Relaxed surfaces of PbZnAl7Ga7As16 (C2)

Miller indices refer to the conventional cell with roughly a = 16.2 Å, b = 11.4 Å, c = 8.1 Å, beta = 90.0°. A slab's termination, or an adsorbate's site, needn't be the most stable one. Unless it was free, the lattice is the bulk crystal's, which may come from another functional.

A (001) slab (14 Al, 32 As, 14 Ga, 2 Pb and 2 Zn atoms), relaxed in r2SCAN with the first 32 atoms held:
64
Lattice="9.8912 0 0 -3.3063 9.3223 0 0 0 28.5471" pbc="T T F"
As 5.678 8.044 11.087
Al 3.305 1.215 11.211
As 5.772 1.174 11.228
Ga 0.047 3.526 11.207
As 2.481 3.503 11.232
Al 6.608 5.744 11.21
As -0.826 5.841 11.228
Ga 3.195 8.144 11.203
Ga 6.515 2.35 13.258
As 8.976 2.521 13.257
Al 3.26 4.613 13.259
As 5.734 4.68 13.258
Ga 0.038 6.925 13.26
As 2.496 6.968 13.261
Pb -3.307 9.321 13.259
As -0.623 9.302 13.261
Ga 3.309 1.222 15.311
As 5.782 1.173 15.29
Al 0.042 3.52 15.307
As 2.474 3.508 15.286
Ga 6.609 5.733 15.315
As -0.821 5.832 15.29
Al 3.206 8.147 15.309
As 5.684 8.04 15.431
Ga 0.026 0.035 17.297
As 2.476 0.008 17.3
As -0.818 2.335 17.294
Al 6.612 2.344 17.299
Zn 3.285 4.649 17.297
As 5.748 4.618 17.305
Al 0.001 7.014 17.295
As 2.433 6.96 17.289
As 2.545 3.592 6.899
As 5.851 1.283 7.049
As -0.747 5.94 7.046
As 5.828 8.24 7.05
Ga 3.5 1.54 7.657
Al 0.286 3.817 7.669
Ga 6.831 6.117 7.734
Al 3.494 8.488 7.738
Ga 0.009 0.01 9.108
Al 6.596 2.325 9.143
Zn 3.234 4.58 9.087
Al -0.013 6.992 9.139
As 9.064 2.318 9.246
As 5.709 4.604 9.249
As 2.429 6.918 9.228
As -0.844 9.314 9.257
As 5.668 8.026 19.18
As 5.753 1.135 19.291
Al 3.28 1.153 19.348
As 2.435 3.439 19.313
Ga -0.001 3.484 19.333
Al 6.564 5.714 19.336
As -0.856 5.808 19.294
Ga 3.19 8.097 19.317
Ga 6.721 2.688 20.849
Al 3.496 4.959 20.808
Ga 0.296 7.23 20.854
Pb 0.161 0.242 21.068
As 5.813 4.812 21.509
As 2.603 7.102 21.513
As 2.781 0.081 21.569
As -0.85 2.662 21.569

A (100) slab (14 Al, 32 As, 14 Ga, 2 Pb and 2 Zn atoms), relaxed in r2SCAN:
64
Lattice="8.076 0 0 0 11.4134 0 0 0 30.5939" pbc="T T F"
As 2.023 1.544 7.028
As 6.056 1.575 6.993
Al 4.056 0.475 7.71
Ga 8.061 0.479 7.675
As 8.073 4.268 8.745
As 4.033 4.365 8.968
As 4.042 9.91 9.1
Al 2.041 2.899 9.154
Ga 6.029 2.909 9.16
As 8.069 9.969 9.241
Al 2.044 8.805 9.743
Ga 6.028 8.795 9.748
Ga 4.029 5.432 11.113
Pb 0.007 5.479 11.078
As 2.028 1.4 11.163
As 6.045 1.397 11.172
Zn 4.036 0.006 11.29
Al 8.074 0.069 11.324
As 2.164 7.084 11.383
As 5.914 7.073 11.39
Ga 2.057 2.716 13.216
Al 6.026 2.719 13.216
As 4.044 4.19 13.257
As 0.001 9.924 13.262
As 4.045 9.958 13.283
As 0.002 4.096 13.408
Ga 2.054 8.545 13.406
Al 6.032 8.54 13.397
As 2.031 1.33 15.269
As 6.046 1.331 15.259
Al 4.037 5.603 15.273
Ga -0.001 5.65 15.324
As 2.029 7.038 15.335
As 6.045 7.037 15.325
Al 4.038 11.31 15.321
Ga 0 11.357 15.27
Al 2.044 2.834 17.197
Ga 6.022 2.839 17.187
As 8.073 9.803 17.186
As 8.074 4.218 17.332
As 4.03 4.251 17.311
As 4.031 9.897 17.337
Al 2.049 8.426 17.378
Ga 6.018 8.423 17.378
As 2.161 1.366 19.204
As 5.911 1.378 19.211
Zn 4.039 5.712 19.304
Al 0.001 5.776 19.27
As 2.03 7.104 19.422
As 6.047 7.107 19.431
Ga 4.046 11.139 19.481
Pb 8.068 11.186 19.516
Ga 2.048 3.088 20.846
Al 6.032 3.099 20.851
As 0.006 4.262 21.353
Ga 2.047 8.616 21.434
Al 6.034 8.605 21.44
As 4.034 4.204 21.494
As 4.042 10.071 21.626
As 0.003 9.975 21.849
Ga 0.014 6.186 22.919
Al 4.019 6.182 22.884
As 2.019 7.282 23.601
As 6.052 7.251 23.566

A (001) slab (14 Al, 32 As, 14 Ga, 2 Pb and 2 Zn atoms), relaxed in r2SCAN with the first 32 atoms held:
64
Lattice="9.8912 0 0 -3.3063 9.3223 0 0 0 28.7135" pbc="T T F"
Ga 6.515 2.35 11.255
As 8.976 2.521 11.254
Al 3.26 4.613 11.256
As 5.734 4.68 11.254
Ga 0.038 6.925 11.257
As 2.496 6.968 11.257
Pb -3.307 9.321 11.256
As -0.623 9.302 11.258
Ga 3.309 1.222 13.308
As 5.782 1.173 13.287
Al 0.042 3.52 13.304
As 2.474 3.508 13.283
Ga 6.609 5.733 13.312
As -0.821 5.832 13.287
Al 3.206 8.147 13.305
As 5.684 8.04 13.428
Ga 0.026 0.035 15.294
As 2.476 0.008 15.297
As -0.818 2.335 15.291
Al 6.612 2.344 15.295
Zn 3.285 4.649 15.294
As 5.748 4.618 15.302
Al 0.001 7.014 15.292
As 2.433 6.96 15.286
As 5.679 8.044 17.16
Al 3.305 1.215 17.284
As 5.773 1.174 17.301
Ga 0.047 3.526 17.28
As 2.481 3.503 17.305
Al 6.608 5.744 17.282
As -0.826 5.841 17.301
Ga 3.196 8.144 17.276
As -0.735 2.45 7.047
As 5.872 4.751 7.009
As 2.524 7.134 6.986
As 2.541 0.112 7.064
Zn 3.53 5.015 7.64
Ga 0.23 0.341 7.675
Al 6.831 2.686 7.699
Al 0.252 7.328 7.694
Al 3.287 1.199 9.133
Ga 0.044 3.51 9.131
Al 6.571 5.698 9.116
As 5.659 8.016 9.073
Ga 3.171 8.102 9.113
As 2.478 3.497 9.231
As 5.758 1.144 9.257
As -0.852 5.815 9.257
As 8.966 2.484 19.331
As 5.714 4.629 19.315
As 2.458 6.93 19.328
As -0.645 9.28 19.332
Ga 6.504 2.289 19.379
Al 3.236 4.581 19.38
Ga -0.008 6.889 19.382
Pb 6.556 9.27 19.407
Al 0.24 3.865 20.936
Ga 6.788 6.046 20.946
Al 3.445 8.422 20.941
Ga 3.573 1.513 20.951
As 5.904 1.292 21.575
As 2.563 3.62 21.583
As -0.756 5.985 21.573
As 5.744 8.116 21.752

A (221) slab (21 Al, 48 As, 21 Ga, 3 Pb and 3 Zn atoms), relaxed in r2SCAN with the first 32 atoms held:
96
Lattice="9.8912 0 0 -3.3075 18.6495 0 0 0 24.7632" pbc="T T F"
Al 3.301 9.307 11.247
As 2.466 0.012 11.336
Al 3.305 2.334 11.346
As 5.766 2.333 11.336
As 9.058 4.659 11.348
Al -0.047 6.967 11.292
As 2.427 7.002 11.35
As 5.758 9.34 11.34
As -0.875 11.644 11.302
As 2.377 13.794 11.308
Al -0.101 13.953 11.34
Pb 3.277 16.315 11.332
As 5.961 16.303 11.317
Al -0.002 0.047 11.362
Al 6.626 4.646 11.369
Al 6.584 11.666 11.352
As 2.372 10.563 13.178
Zn -0.022 3.487 13.342
As 2.442 3.465 13.319
Ga 3.302 5.746 13.29
As -0.811 8.143 13.332
Ga 6.623 8.122 13.295
Ga -0.112 10.513 13.322
Ga 6.632 1.206 13.362
As 9.066 1.173 13.354
As 5.763 5.817 13.363
Ga 3.303 12.836 13.382
As 5.754 12.82 13.36
As -0.831 15.143 13.365
Ga 6.586 15.149 13.417
Ga -0.098 17.491 13.368
As 2.362 17.578 13.516
As -0.515 4.542 7.04
As -0.765 11.56 6.965
As 5.748 2.036 7.051
As 2.596 6.884 7.109
As 5.896 9.2 7.102
As 2.54 13.827 7.111
As 5.826 16.178 7.103
As -0.835 18.503 7.09
Pb 6.769 4.444 7.591
Al 6.878 11.346 7.723
Al 0.195 13.602 7.715
Al 3.505 15.938 7.711
Al 3.407 1.965 7.774
Al 0.276 6.746 7.786
Al 3.579 9.022 7.765
Al -3.145 18.305 7.766
As 2.353 17.58 9.098
Zn -0.081 10.584 9.17
Ga 3.299 12.756 9.205
Ga 6.592 15.127 9.211
Ga 6.572 1.223 9.29
As 9.034 1.201 9.32
Ga -0.037 3.548 9.316
As 2.446 3.527 9.334
Ga 3.202 5.892 9.275
As -0.83 8.22 9.318
Ga 6.607 8.247 9.26
As 2.405 10.476 9.274
As 5.761 12.814 9.323
As -0.831 15.145 9.299
Ga -0.127 17.509 9.255
As 5.662 5.956 9.491
As 5.728 2.375 15.342
As 9.003 4.698 15.319
As 2.358 6.811 15.326
As 5.938 9.366 15.321
As -0.884 11.735 15.333
As 2.432 14.019 15.34
As 2.405 0.028 15.358
Al 3.26 2.343 15.368
Al -0.107 7 15.436
Pb 3.251 9.339 15.446
As 5.755 16.309 15.393
Al 6.512 18.635 15.396
Al 6.569 4.684 15.454
Al 6.534 11.776 15.491
Al -0.035 14.065 15.486
Al 3.323 16.322 15.481
Ga 0.181 3.178 16.836
Ga 6.834 0.843 16.868
Ga 3.512 5.407 16.93
Ga 6.837 7.794 16.93
Ga 0.113 10.235 16.931
Ga 0.204 17.117 16.89
Ga 3.534 12.57 16.956
Zn 6.84 14.785 16.954
As 9.142 1.052 17.531
As 2.516 3.304 17.528
As 2.53 17.397 17.547
As 5.82 5.703 17.591
As -0.735 8.06 17.579
As 5.819 12.661 17.627
As -0.719 15.031 17.6
As 2.408 10.516 17.742
